Relaxed surfaces of Ti2Lu2O5Se2 (R3m)

Miller indices refer to the conventional cell with roughly a = 3.6 Å, c = 47.7 Å. A slab's termination, or an adsorbate's site, needn't be the most stable one. Unless it was free, the lattice is the bulk crystal's, which may come from another functional.

A (0001) slab (2 Lu, 5 O, 2 Se and 2 Ti atoms), relaxed in r2SCAN with the first 3 atoms held:
11
Lattice="3.4462 0 0 -1.7231 2.9845 0 0 0 29.0968" pbc="T T F"
O 0 0 13.611
Lu 0 1.99 14.375
O 1.723 0.995 15.687
Se 0 0 7.623
Ti 1.723 0.995 9.197
Se 0 1.99 10.754
Ti 1.723 0.995 17.549
O 0 1.99 17.536
O 1.723 0.995 19.391
Lu 0 1.99 20.74
O 0 0 21.47

A (0001) slab (2 Lu, 5 O, 2 Se and 2 Ti atoms), relaxed in r2SCAN with the first 3 atoms held:
11
Lattice="3.4462 0 0 -1.7231 2.9845 0 0 0 29.2084" pbc="T T F"
O 1.723 0.995 13.408
Lu 0 1.99 14.727
O 0 0 15.486
O 0 0 7.627
Lu 0 1.99 8.357
O 1.723 0.995 9.706
Ti 1.723 0.995 11.548
O 0 1.99 11.56
Se 0 1.99 18.453
Ti 0 0 20.013
Se 1.723 0.995 21.586
